Relaxed point defects in GaTaO4 (P2/c)

Each is one defect in a periodic cell, named by the atoms that it adds and removes. Nearby atoms may have rearranged, and its site needn't be the most stable one. Unless it was free, the lattice is the bulk crystal's, which may come from another functional.

One interstitial Cu atom (CuGa16O64Ta16, charge +1), loosely relaxed in r2SCAN:
97
Lattice="9.1891 -5.5747 -0.0015 -9.1891 -5.5747 0.0015 0.09 -5.5747 -9.9316" pbc="T T T"
O -0.97 -11.737 -9.554
O -1.159 -14.539 -9.516
O -5.564 -11.743 -9.541
O 3.616 -11.748 -9.549
O -5.764 -8.958 -9.537
O -1.158 -8.952 -9.521
O 3.441 -8.953 -9.523
O -0.979 -6.166 -9.541
Ga 0.077 -15.793 -8.679
Ta -2.23 -12.879 -8.72
Ta 2.368 -12.901 -8.693
Ga -4.532 -10.215 -8.705
Ga 0.08 -10.221 -8.698
Ga 4.66 -10.224 -8.692
Ta -2.225 -7.31 -8.678
Ta 2.37 -7.315 -8.695
O -3.293 -8.964 -7.871
O 1.299 -8.951 -7.864
O 5.897 -8.949 -7.876
O 1.308 -14.533 -7.85
O -3.473 -11.741 -7.846
O 1.119 -11.747 -7.844
O 5.706 -11.743 -7.844
O 1.114 -6.167 -7.845
O -1.19 -13.273 -7.067
O -5.591 -10.495 -7.068
O -0.999 -10.505 -7.075
O 3.578 -10.498 -7.077
O -5.781 -7.706 -7.054
O -1.196 -7.715 -7.058
O 3.404 -7.704 -7.058
O -1.007 -4.923 -7.04
Ta 6.942 -9.277 -6.272
Ga 0.06 -12.026 -6.214
Ta -2.264 -9.36 -6.246
Ta -6.828 -9.328 -6.221
Ta 2.323 -9.338 -6.242
Ga -4.553 -6.454 -6.217
Ga 0.056 -6.465 -6.224
Ga 4.638 -6.451 -6.217
O 1.29 -13.283 -5.365
O -3.505 -10.5 -5.364
O 1.098 -10.497 -5.369
O 5.625 -10.44 -5.429
O -3.313 -7.713 -5.384
O 1.289 -7.71 -5.379
O 5.894 -7.693 -5.366
O 1.114 -4.929 -5.375
O -1.009 -11.755 -4.584
O -5.802 -8.966 -4.568
O -1.218 -9.027 -4.588
O 3.358 -8.944 -4.589
O -0.944 -6.306 -4.562
O -5.628 -6.169 -4.588
O 3.572 -6.178 -4.58
O -1.162 -3.374 -4.575
Cu -2.28 -5.022 -3.826
Ga -4.584 -10.237 -3.73
Ga 0.043 -10.238 -3.728
Ga 4.454 -10.206 -3.725
Ta -2.27 -7.497 -3.723
Ta -6.865 -7.339 -3.719
Ta 2.32 -7.338 -3.738
Ta 6.922 -7.293 -3.724
Ga 0.189 -4.628 -3.72
O 1.078 -11.751 -2.877
O -3.327 -9.022 -2.864
O 1.258 -8.966 -2.889
O 5.835 -8.958 -2.886
O -3.575 -6.277 -2.885
O 1.094 -6.167 -2.861
O 5.659 -6.178 -2.873
O 1.293 -3.366 -2.865
O -1.04 -10.505 -2.095
O -5.826 -7.709 -2.08
O -1.227 -7.719 -2.067
O 3.36 -7.713 -2.099
O -5.657 -4.926 -2.076
O -1.003 -4.88 -2.068
O 3.55 -4.923 -2.091
O -1.239 -2.121 -2.087
Ta -2.275 -9.366 -1.207
Ta 2.278 -9.323 -1.233
Ga -4.596 -6.461 -1.234
Ga 4.585 -6.457 -1.246
Ga 0.01 -6.448 -1.245
Ta 2.327 -3.761 -1.215
Ta -2.29 -3.72 -1.193
Ga 0.012 -0.877 -1.238
O 1.045 -10.494 -0.39
O -3.347 -7.716 -0.404
O 1.24 -7.703 -0.403
O 5.836 -7.704 -0.401
O -3.537 -4.923 -0.41
O 1.061 -4.916 -0.39
O 5.644 -4.934 -0.385
O 1.247 -2.126 -0.399

One interstitial Cu atom (CuGa16O64Ta16, charge +3, atomic moments summing to 1.9 μB), loosely relaxed in r2SCAN:
97
Lattice="9.1891 -5.5747 -0.0015 -9.1891 -5.5747 0.0015 0.09 -5.5747 -9.9316" pbc="T T T"
O -5.731 -8.977 -9.56
O -1.146 -14.552 -9.515
O -5.567 -11.761 -9.533
O -0.976 -11.76 -9.516
O 3.628 -11.756 -9.537
O -1.173 -8.991 -9.534
O 3.443 -8.98 -9.528
O -0.957 -6.188 -9.542
Ga 0.08 -15.809 -8.692
Ta -2.22 -12.926 -8.688
Ta 2.381 -12.925 -8.697
Ga -4.516 -10.234 -8.686
Ga 0.08 -10.223 -8.692
Ga 4.677 -10.234 -8.699
Ta -2.218 -7.341 -8.699
Ta 2.377 -7.34 -8.687
O 1.307 -14.551 -7.869
O 1.139 -11.758 -7.868
O -3.282 -8.98 -7.856
O -3.466 -11.755 -7.847
O 5.729 -11.76 -7.85
O 1.333 -8.991 -7.85
O 5.892 -8.977 -7.823
O 1.118 -6.187 -7.841
O -5.605 -10.518 -7.059
O -0.972 -10.504 -7.061
O 3.619 -10.544 -7.064
O -5.782 -7.75 -7.068
O -1.197 -7.726 -7.062
O -1.229 -13.288 -7.003
O 3.412 -7.725 -7.019
O -0.995 -4.926 -7.049
Ga 0.104 -12.035 -6.271
Ta 2.383 -9.379 -6.267
Ga 4.648 -6.413 -6.269
Ta -6.867 -9.362 -6.217
Ta -2.246 -9.366 -6.221
Ta 6.928 -9.374 -6.237
Ga -4.53 -6.522 -6.237
Ga 0.004 -6.449 -6.239
O 1.275 -13.315 -5.379
O -3.518 -10.515 -5.352
O 1.155 -10.496 -5.359
O 5.706 -10.522 -5.354
O -3.291 -7.738 -5.362
O 1.225 -7.743 -5.4
O 5.856 -7.688 -5.266
O 1.127 -4.998 -5.317
O -0.945 -11.708 -4.648
O -5.823 -9.024 -4.581
O -1.194 -8.987 -4.573
O -5.605 -6.267 -4.608
O -1.017 -6.183 -4.564
O -1.182 -3.369 -4.562
O 3.421 -9.025 -4.529
O 3.58 -6.331 -4.53
Ga -4.559 -10.186 -3.726
Ga 0.061 -10.224 -3.744
Cu 4.63 -7.756 -3.728
Ta -6.877 -7.386 -3.722
Ta -2.242 -7.386 -3.731
Ta 2.014 -7.344 -3.749
Ta 7.246 -7.342 -3.707
Ga -4.559 -4.893 -3.725
Ga 0.011 -4.649 -3.71
O 1.087 -11.759 -2.889
O -3.296 -9.023 -2.87
O 5.839 -9.025 -2.925
O 1.254 -8.944 -2.891
O 5.68 -6.331 -2.926
O 1.266 -3.413 -2.879
O -3.512 -6.266 -2.842
O 1.016 -6.135 -2.806
O 3.404 -7.688 -2.189
O -1.058 -10.574 -2.138
O -5.828 -7.738 -2.09
O -1.204 -7.742 -2.076
O -5.635 -4.948 -2.098
O -1.084 -4.923 -2.095
O 3.587 -4.942 -2.103
O -1.154 -2.169 -2.053
Ta -2.251 -9.362 -1.234
Ta 2.332 -9.375 -1.216
Ga -4.589 -6.523 -1.214
Ga -0.034 -6.461 -1.184
Ga 4.611 -6.413 -1.187
Ta -2.312 -3.805 -1.186
Ta 2.317 -3.791 -1.23
Ga 0.065 -0.875 -1.214
O 1.299 -7.714 -0.451
O 1.064 -10.501 -0.405
O -3.336 -7.751 -0.385
O 5.847 -7.725 -0.437
O -3.549 -4.97 -0.39
O 1.041 -4.93 -0.394
O 5.675 -4.943 -0.396
O 1.266 -2.151 -0.391

One interstitial Cu atom (CuGa16O64Ta16, charge -1), loosely relaxed in r2SCAN:
97
Lattice="9.1891 -5.5747 -0.0015 -9.1891 -5.5747 0.0015 0.09 -5.5747 -9.9316" pbc="T T T"
O -1.15 -14.555 -9.531
O -5.565 -11.785 -9.538
O -0.957 -11.781 -9.532
O 3.618 -11.775 -9.543
O -5.754 -8.975 -9.529
O -1.158 -8.977 -9.454
O 3.452 -8.997 -9.511
O -0.958 -6.155 -9.509
Ta -2.192 -7.388 -8.766
Ga 0.057 -15.804 -8.658
Ta -2.217 -12.921 -8.689
Ta 2.355 -12.915 -8.691
Ga -4.474 -10.255 -8.744
Ga 4.694 -10.271 -8.694
Ga 0.04 -10.241 -8.685
Ta 2.392 -7.339 -8.668
O 1.306 -14.55 -7.854
O 5.721 -11.817 -7.874
O -3.303 -8.984 -7.863
O 1.304 -8.985 -7.86
O 5.913 -9.006 -7.886
O -3.479 -11.79 -7.849
O 1.114 -11.767 -7.826
O 1.122 -6.197 -7.835
O -1.176 -13.313 -7.075
O -5.611 -10.539 -7.11
O 3.597 -10.539 -7.079
O -5.779 -7.744 -7.06
O -1.007 -10.532 -7.022
O -1.194 -7.721 -7.044
O 3.417 -7.748 -7.04
O -0.993 -4.92 -7.037
Ta -2.244 -9.299 -6.27
Ga 0.032 -12.084 -6.18
Ta -6.83 -9.381 -6.242
Ta 2.342 -9.383 -6.245
Ta 6.889 -9.332 -6.194
Ga -4.522 -6.502 -6.245
Ga 0.036 -6.456 -6.221
Ga 4.672 -6.509 -6.21
O -3.626 -10.448 -5.475
O 1.311 -13.332 -5.371
O 5.676 -10.567 -5.407
O 1.114 -10.533 -5.372
O 5.887 -7.767 -5.422
O -3.294 -7.737 -5.359
O 1.275 -7.734 -5.386
O 1.123 -4.962 -5.367
O -5.814 -9.004 -4.577
O -1.164 -8.993 -4.556
O 3.346 -9.015 -4.593
O -5.622 -6.244 -4.611
O -1 -6.225 -4.576
O 3.572 -6.22 -4.579
O -1.192 -3.509 -4.558
O -0.87 -11.941 -4.498
Cu -2.306 -10.744 -4.062
Ga 4.536 -10.338 -3.778
Ga -4.71 -10.263 -3.699
Ga 0.153 -10.293 -3.711
Ta -6.865 -7.394 -3.716
Ta -2.251 -7.355 -3.719
Ta 2.314 -7.398 -3.749
Ga 0.073 -4.71 -3.726
Ta 6.918 -7.665 -3.542
O 5.693 -9.159 -2.953
O -3.327 -9.038 -2.894
O 1.278 -8.988 -2.876
O -3.547 -6.266 -2.903
O 5.637 -6.301 -2.863
O 1.095 -6.224 -2.883
O 1.286 -3.429 -2.878
O 1.165 -11.754 -2.838
O -0.991 -10.468 -2.07
O -5.799 -7.744 -2.084
O -1.233 -7.721 -2.078
O 3.352 -7.74 -2.088
O -5.688 -4.984 -2.09
O -1.003 -4.961 -2.117
O 3.532 -4.956 -2.062
O -1.073 -2.087 -1.944
Ta -2.234 -3.696 -1.366
Ta 2.339 -9.354 -1.229
Ta -2.283 -9.345 -1.21
Ga 0.005 -6.453 -1.243
Ga 4.587 -6.484 -1.241
Ga -4.547 -6.43 -1.23
Ta 2.307 -3.76 -1.2
Ga 0.078 -0.837 -1.192
O 1.068 -10.493 -0.356
O -3.342 -7.749 -0.408
O 1.241 -7.711 -0.398
O 5.832 -7.724 -0.431
O -3.549 -4.956 -0.414
O 5.655 -4.955 -0.409
O 1.055 -4.932 -0.384
O 1.289 -2.147 -0.378

One interstitial Cu atom (CuGa16O64Ta16, charge +2, atomic moments summing to 1 μB), loosely relaxed in r2SCAN:
97
Lattice="9.1891 -5.5747 -0.0015 -9.1891 -5.5747 0.0015 0.09 -5.5747 -9.9316" pbc="T T T"
O -1.154 -14.56 -9.531
O -5.562 -11.766 -9.532
O 3.619 -11.76 -9.526
O -0.981 -11.746 -9.523
O -5.74 -8.986 -9.541
O -1.172 -8.986 -9.539
O 3.441 -8.983 -9.528
O -0.962 -6.192 -9.543
Ga 0.08 -15.807 -8.692
Ta -2.206 -12.931 -8.694
Ta 2.366 -12.93 -8.691
Ga -4.512 -10.24 -8.686
Ga 0.08 -10.218 -8.692
Ga 4.674 -10.24 -8.698
Ta -2.217 -7.344 -8.701
Ta 2.377 -7.343 -8.685
O 1.315 -14.56 -7.853
O -3.457 -11.76 -7.857
O 5.723 -11.766 -7.852
O 1.143 -11.745 -7.861
O -3.28 -8.983 -7.856
O 1.332 -8.985 -7.845
O 5.901 -8.986 -7.843
O 1.123 -6.191 -7.84
O -1.166 -13.303 -7.063
O -5.59 -10.526 -7.053
O -0.973 -10.502 -7.061
O 3.619 -10.533 -7.057
O -5.782 -7.748 -7.056
O -1.193 -7.724 -7.062
O -0.987 -4.924 -7.055
O 3.418 -7.726 -7.025
Ga 0.104 -12.038 -6.268
Ga 4.673 -6.439 -6.261
Ta -6.851 -9.37 -6.212
Ta -2.244 -9.363 -6.22
Ta 2.38 -9.37 -6.247
Ta 6.925 -9.356 -6.237
Ga -4.531 -6.512 -6.233
Ga 0.013 -6.446 -6.234
O 1.284 -13.313 -5.375
O -3.506 -10.52 -5.353
O 1.147 -10.5 -5.361
O 5.708 -10.521 -5.361
O -3.292 -7.737 -5.367
O 1.238 -7.736 -5.381
O 5.972 -7.683 -5.383
O 1.123 -4.984 -5.323
O -0.941 -11.714 -4.64
O -5.814 -9.021 -4.571
O -1.196 -8.987 -4.574
O -5.603 -6.259 -4.6
O -1.018 -6.187 -4.566
O -1.17 -3.382 -4.565
O 3.414 -9.026 -4.534
O 3.582 -6.316 -4.537
Ga 4.63 -10.439 -3.727
Ga -4.559 -10.212 -3.726
Ga 0.058 -10.228 -3.741
Cu 4.63 -7.744 -3.727
Ta -6.875 -7.385 -3.722
Ta -2.245 -7.385 -3.731
Ta 2.061 -7.351 -3.715
Ta 7.199 -7.35 -3.74
Ga 0.014 -4.653 -3.713
O 1.089 -11.762 -2.887
O -3.305 -9.021 -2.88
O 1.241 -8.957 -2.887
O 5.846 -9.026 -2.92
O -3.515 -6.258 -2.851
O 5.678 -6.315 -2.917
O 1.268 -3.413 -2.878
O 1.012 -6.139 -2.814
O -1.054 -10.561 -2.131
O -5.826 -7.737 -2.085
O -1.214 -7.739 -2.08
O 3.288 -7.683 -2.072
O -5.638 -4.947 -2.092
O -1.077 -4.927 -2.093
O 3.576 -4.946 -2.1
O -1.167 -2.162 -2.073
Ta -2.266 -9.37 -1.239
Ta 2.336 -9.356 -1.216
Ga -4.587 -6.513 -1.218
Ga -0.034 -6.464 -1.186
Ga 4.587 -6.439 -1.194
Ta -2.309 -3.796 -1.206
Ta 2.315 -3.788 -1.231
Ga 0.057 -0.872 -1.219
O 1.056 -10.499 -0.399
O -3.336 -7.748 -0.397
O 1.236 -7.728 -0.391
O 5.841 -7.726 -0.43
O -3.549 -4.958 -0.397
O 5.66 -4.95 -0.402
O 1.043 -4.927 -0.393
O 1.263 -2.15 -0.392

One interstitial Na atom (Ga16NaO64Ta16, charge +1), loosely relaxed in r2SCAN:
97
Lattice="9.1891 -5.5747 -0.0015 -9.1891 -5.5747 0.0015 0.09 -5.5747 -9.9316" pbc="T T T"
O 3.629 -11.778 -9.551
O -5.741 -8.987 -9.561
O -0.957 -6.189 -9.55
O -1.159 -14.563 -9.542
O -5.565 -11.781 -9.54
O -0.978 -11.759 -9.533
O -1.159 -8.982 -9.532
O 3.448 -8.992 -9.536
Ga 0.08 -15.801 -8.702
Ta -2.221 -12.936 -8.706
Ta 2.38 -12.935 -8.699
Ga -4.522 -10.252 -8.699
Ga 4.683 -10.251 -8.708
Ga 0.08 -10.222 -8.704
Ta -2.213 -7.356 -8.725
Ta 2.372 -7.355 -8.68
O 1.319 -14.562 -7.862
O -3.469 -11.777 -7.854
O 1.139 -11.756 -7.872
O 5.724 -11.781 -7.865
O -3.288 -8.992 -7.868
O 1.319 -8.981 -7.872
O 1.118 -6.189 -7.853
O 5.901 -8.988 -7.843
O -1.171 -13.302 -7.074
O 3.612 -10.553 -7.081
O -5.596 -10.531 -7.074
O -0.988 -10.511 -7.077
O -5.777 -7.753 -7.065
O -1.203 -7.727 -7.072
O -0.999 -4.918 -7.063
O 3.413 -7.741 -7.034
Ga 0.086 -12.049 -6.271
Ta -6.851 -9.382 -6.215
Ta -2.249 -9.365 -6.234
Ta 2.368 -9.402 -6.249
Ta 6.931 -9.335 -6.22
Ga -4.526 -6.511 -6.243
Ga 4.657 -6.452 -6.238
Ga -0.002 -6.446 -6.247
O 1.288 -13.318 -5.387
O -3.513 -10.516 -5.374
O 1.108 -10.532 -5.394
O 5.696 -10.512 -5.374
O -3.296 -7.738 -5.378
O 1.213 -7.745 -5.415
O 5.968 -7.682 -5.358
O 1.094 -4.973 -5.349
O -0.951 -11.726 -4.631
O 3.303 -9.093 -4.571
O -5.809 -9.02 -4.583
O -1.204 -8.995 -4.584
O -5.597 -6.266 -4.606
O -1.032 -6.19 -4.575
O 3.511 -6.24 -4.582
O -1.158 -3.379 -4.574
Ga 0.062 -10.231 -3.753
Ta 2.099 -7.334 -3.776
Ga 4.629 -10.417 -3.737
Ga -4.56 -10.257 -3.737
Na 4.63 -7.806 -3.739
Ta -6.869 -7.393 -3.736
Ta -2.252 -7.392 -3.738
Ta 7.162 -7.332 -3.704
Ga 0.008 -4.657 -3.72
O 1.1 -11.767 -2.898
O 5.955 -9.092 -2.903
O -3.311 -9.021 -2.89
O 1.229 -8.954 -2.899
O -3.523 -6.264 -2.864
O 5.749 -6.241 -2.893
O 1.274 -3.421 -2.889
O 1.021 -6.155 -2.845
O -1.027 -10.549 -2.127
O -5.825 -7.737 -2.096
O -1.219 -7.744 -2.088
O 3.293 -7.683 -2.117
O -1.039 -4.958 -2.082
O -5.628 -4.939 -2.1
O 3.581 -4.942 -2.102
O -1.146 -2.171 -2.06
Ta -2.272 -9.38 -1.257
Ta 2.329 -9.335 -1.254
Ga -4.594 -6.511 -1.228
Ga -0.016 -6.473 -1.206
Ga 4.601 -6.451 -1.238
Ta -2.298 -3.826 -1.224
Ta 2.321 -3.79 -1.239
Ga 0.07 -0.871 -1.226
O 1.067 -10.492 -0.411
O -3.342 -7.753 -0.408
O 1.241 -7.727 -0.402
O 5.844 -7.74 -0.443
O -3.543 -4.977 -0.395
O 5.666 -4.956 -0.401
O 1.056 -4.936 -0.401
O 1.272 -2.151 -0.403

One interstitial Na atom (Ga16NaO64Ta16, charge -1), loosely relaxed in r2SCAN:
97
Lattice="9.1891 -5.5747 -0.0015 -9.1891 -5.5747 0.0015 0.09 -5.5747 -9.9316" pbc="T T T"
O -5.75 -8.975 -9.565
O -1.147 -14.557 -9.536
O -5.547 -11.783 -9.527
O -0.958 -11.769 -9.524
O 3.617 -11.785 -9.549
O -1.149 -8.977 -9.45
O 3.475 -9.004 -9.509
O -0.937 -6.165 -9.491
Ga -4.456 -10.236 -8.766
Ga 0.068 -15.793 -8.665
Ta -2.21 -12.931 -8.706
Ta 2.352 -12.928 -8.691
Ga 4.707 -10.284 -8.697
Ga 0.053 -10.234 -8.687
Ta -2.168 -7.404 -8.74
Ta 2.403 -7.341 -8.654
O 1.328 -14.564 -7.851
O -3.458 -11.777 -7.867
O 5.726 -11.818 -7.879
O 1.314 -8.986 -7.877
O 5.913 -9.003 -7.876
O 1.121 -11.773 -7.829
O -3.296 -8.996 -7.838
O 1.134 -6.19 -7.833
O -1.16 -13.313 -7.084
O 3.603 -10.569 -7.09
O -5.576 -10.531 -7.098
O -5.779 -7.761 -7.065
O -0.998 -10.53 -7.046
O 3.419 -7.76 -7.02
O -1.207 -7.73 -7.032
O -0.997 -4.9 -7.039
Ta 2.342 -9.435 -6.263
Ga -4.508 -6.529 -6.264
Ga 4.676 -6.451 -6.255
Ga 0.026 -12.074 -6.177
Ta -6.815 -9.396 -6.207
Ta -2.257 -9.382 -6.221
Ta 6.889 -9.306 -6.199
Ga -0.019 -6.431 -6.249
O 5.933 -7.704 -5.453
O 1.311 -13.343 -5.367
O 5.681 -10.552 -5.421
O -3.521 -10.531 -5.364
O 1.093 -10.547 -5.394
O -3.301 -7.756 -5.366
O 1.189 -7.754 -5.434
O 1.108 -4.976 -5.352
O 3.254 -9.105 -4.587
O -5.782 -9.044 -4.574
O -1.21 -9.019 -4.569
O -5.6 -6.285 -4.625
O -1.025 -6.212 -4.567
O 3.478 -6.248 -4.592
O -1.152 -3.436 -4.573
O -0.94 -11.815 -4.53
Ga 4.598 -10.458 -3.759
Na 4.611 -7.817 -3.822
Ta 2.076 -7.375 -3.799
Ga -4.542 -10.304 -3.718
Ga 0.009 -10.326 -3.746
Ta -6.86 -7.408 -3.709
Ta -2.243 -7.41 -3.732
Ga 0.037 -4.676 -3.725
Ta 7.094 -7.544 -3.542
O 5.831 -9.202 -3.002
O 1.169 -11.752 -2.871
O -3.303 -9.045 -2.886
O 1.205 -8.98 -2.904
O -3.537 -6.306 -2.894
O 5.715 -6.281 -2.864
O 1.305 -3.435 -2.878
O 1.034 -6.176 -2.849
O -0.995 -10.508 -2.066
O -5.792 -7.733 -2.076
O -1.221 -7.73 -2.078
O 3.292 -7.7 -2.136
O -5.667 -4.957 -2.102
O -0.997 -4.939 -2.102
O 3.578 -4.945 -2.086
O -0.972 -2.093 -1.918
Ta -2.215 -3.659 -1.366
Ta 2.34 -9.325 -1.266
Ta -2.27 -9.377 -1.244
Ga 4.593 -6.459 -1.235
Ga -4.535 -6.437 -1.213
Ga -0.029 -6.437 -1.211
Ta 2.346 -3.776 -1.205
Ga 0.139 -0.816 -1.171
O 1.089 -10.473 -0.366
O -3.333 -7.751 -0.408
O 1.231 -7.709 -0.404
O 5.844 -7.712 -0.44
O 5.667 -4.958 -0.401
O -3.532 -4.934 -0.439
O 1.071 -4.925 -0.386
O 1.327 -2.147 -0.372

One interstitial Na atom (Ga16NaO64Ta16, atomic moments summing to 0.8 μB), loosely relaxed in r2SCAN:
97
Lattice="9.1891 -5.5747 -0.0015 -9.1891 -5.5747 0.0015 0.09 -5.5747 -9.9316" pbc="T T T"
O -5.739 -8.993 -9.554
O -1.152 -14.572 -9.536
O -5.557 -11.793 -9.533
O -0.974 -11.769 -9.529
O 3.631 -11.786 -9.542
O -1.154 -8.991 -9.519
O 3.457 -9.001 -9.529
O -0.953 -6.199 -9.532
Ga 0.083 -15.815 -8.693
Ta -2.218 -12.948 -8.697
Ta 2.382 -12.949 -8.694
Ga -4.522 -10.263 -8.702
Ga 4.687 -10.263 -8.703
Ga 0.08 -10.237 -8.703
Ta -2.208 -7.376 -8.715
Ta 2.377 -7.371 -8.665
O 1.321 -14.571 -7.857
O -3.46 -11.783 -7.852
O 1.144 -11.77 -7.865
O 5.727 -11.795 -7.861
O -3.291 -9.005 -7.867
O 1.316 -8.999 -7.88
O 5.904 -8.998 -7.85
O 1.121 -6.2 -7.844
O -1.16 -13.305 -7.067
O 3.615 -10.554 -7.075
O -5.594 -10.536 -7.071
O -0.985 -10.519 -7.069
O -5.772 -7.759 -7.057
O -1.196 -7.73 -7.055
O -0.994 -4.92 -7.054
O 3.427 -7.741 -7.018
Ga 0.092 -12.05 -6.256
Ta -6.841 -9.386 -6.209
Ta -2.246 -9.37 -6.234
Ta 2.369 -9.395 -6.25
Ta 6.932 -9.331 -6.215
Ga -4.523 -6.509 -6.238
Ga 0.003 -6.45 -6.238
Ga 4.667 -6.454 -6.23
O 1.292 -13.328 -5.381
O -3.511 -10.521 -5.366
O 1.109 -10.536 -5.394
O 5.696 -10.52 -5.38
O 1.211 -7.755 -5.411
O -3.296 -7.743 -5.372
O 5.966 -7.692 -5.362
O 1.099 -4.978 -5.346
O -0.947 -11.744 -4.619
O 3.305 -9.097 -4.562
O -5.802 -9.03 -4.575
O -1.202 -9.003 -4.577
O -5.593 -6.275 -4.601
O -1.028 -6.199 -4.566
O 3.514 -6.248 -4.572
O -1.148 -3.391 -4.569
Ga 0.057 -10.252 -3.754
Ta 2.105 -7.356 -3.764
Ga 4.633 -10.426 -3.736
Ga -4.555 -10.274 -3.73
Na 4.637 -7.813 -3.737
Ta -6.864 -7.402 -3.724
Ta -2.25 -7.405 -3.735
Ta 7.161 -7.362 -3.675
Ga 0.015 -4.67 -3.716
O 1.108 -11.777 -2.89
O 5.955 -9.111 -2.911
O -3.309 -9.03 -2.886
O 1.222 -8.976 -2.899
O -3.514 -6.274 -2.86
O 5.75 -6.25 -2.883
O 1.278 -3.433 -2.889
O 1.027 -6.169 -2.84
O -1.025 -10.552 -2.114
O -1.213 -7.751 -2.082
O -5.813 -7.741 -2.087
O 3.306 -7.692 -2.104
O -1.03 -4.962 -2.076
O -5.622 -4.946 -2.092
O 3.585 -4.945 -2.093
O -1.123 -2.17 -2.026
Ta -2.266 -9.386 -1.251
Ta 2.33 -9.339 -1.257
Ga -4.586 -6.51 -1.219
Ga -0.016 -6.475 -1.202
Ga 4.607 -6.459 -1.23
Ta -2.288 -3.817 -1.232
Ta 2.325 -3.789 -1.231
Ga 0.078 -0.874 -1.21
O 1.07 -10.498 -0.401
O -3.339 -7.761 -0.405
O 1.24 -7.732 -0.397
O 5.843 -7.747 -0.433
O -3.54 -4.976 -0.395
O 5.669 -4.964 -0.397
O 1.062 -4.946 -0.401
O 1.276 -2.162 -0.396

One interstitial Li atom (Ga16LiO64Ta16, charge -1), loosely relaxed in r2SCAN:
97
Lattice="9.1891 -5.5747 -0.0015 -9.1891 -5.5747 0.0015 0.09 -5.5747 -9.9316" pbc="T T T"
O 3.615 -11.79 -9.557
O -5.752 -8.98 -9.563
O -1.149 -14.556 -9.528
O -5.55 -11.781 -9.526
O -0.956 -11.775 -9.524
O -1.153 -8.976 -9.47
O 3.471 -9.006 -9.513
O -0.941 -6.164 -9.487
Ga -4.453 -10.242 -8.761
Ga 0.063 -15.802 -8.661
Ta -2.212 -12.929 -8.704
Ta 2.35 -12.93 -8.696
Ga 4.705 -10.292 -8.706
Ga 0.051 -10.229 -8.691
Ta -2.169 -7.412 -8.74
Ta 2.403 -7.342 -8.665
O 1.323 -14.567 -7.855
O -3.459 -11.782 -7.856
O 5.726 -11.82 -7.881
O 1.33 -8.995 -7.864
O 5.91 -9.006 -7.876
O 1.117 -11.784 -7.829
O -3.289 -9 -7.835
O 1.133 -6.196 -7.834
O -1.192 -13.305 -7.056
O 3.606 -10.56 -7.086
O -5.574 -10.536 -7.082
O -5.778 -7.757 -7.067
O -0.986 -10.525 -7.046
O 3.421 -7.754 -7.032
O -1.199 -7.733 -7.033
O -0.997 -4.905 -7.024
Ga -4.509 -6.524 -6.26
Ga 0.027 -12.067 -6.171
Ta -6.811 -9.389 -6.212
Ta -2.252 -9.385 -6.214
Ta 2.362 -9.412 -6.245
Ta 6.882 -9.319 -6.199
Ga 4.682 -6.475 -6.234
Ga -0.003 -6.446 -6.24
O 1.31 -13.34 -5.366
O 5.686 -10.566 -5.413
O -3.511 -10.536 -5.365
O 1.119 -10.531 -5.379
O -3.302 -7.758 -5.366
O 1.226 -7.751 -5.421
O 5.85 -7.754 -5.385
O 1.126 -4.982 -5.349
O -5.782 -9.05 -4.573
O -1.206 -9.012 -4.568
O 3.355 -9.02 -4.589
O -5.607 -6.267 -4.622
O 3.562 -6.31 -4.556
O -1.014 -6.22 -4.567
O -1.181 -3.452 -4.565
O -0.952 -11.813 -4.537
Ga 4.578 -10.406 -3.767
Li 4.617 -7.806 -3.839
Ta 2.136 -7.379 -3.776
Ga -4.539 -10.314 -3.72
Ga 0.003 -10.327 -3.746
Ta -6.859 -7.4 -3.708
Ta -2.251 -7.398 -3.731
Ga 0.043 -4.68 -3.729
Ta 7.037 -7.549 -3.559
O 5.71 -9.097 -3.006
O 1.159 -11.758 -2.872
O -3.306 -9.044 -2.888
O 1.231 -8.991 -2.911
O -3.535 -6.272 -2.905
O 5.64 -6.33 -2.905
O 1.3 -3.432 -2.879
O 1.051 -6.181 -2.849
O 3.353 -7.739 -2.175
O -1.006 -10.501 -2.069
O -5.791 -7.735 -2.079
O -1.225 -7.724 -2.08
O -5.682 -4.975 -2.106
O 3.57 -4.951 -2.089
O -1.016 -4.931 -2.117
O -1.008 -2.067 -1.934
Ta -2.237 -3.641 -1.395
Ta 2.338 -9.339 -1.264
Ga 4.589 -6.478 -1.253
Ta -2.272 -9.368 -1.241
Ga -4.535 -6.429 -1.221
Ga -0.03 -6.431 -1.221
Ta 2.344 -3.779 -1.213
Ga 0.123 -0.823 -1.175
O 1.082 -10.479 -0.371
O -3.336 -7.746 -0.406
O 1.247 -7.706 -0.423
O 5.839 -7.708 -0.436
O 5.663 -4.961 -0.418
O -3.541 -4.933 -0.444
O 1.064 -4.924 -0.388
O 1.319 -2.15 -0.377
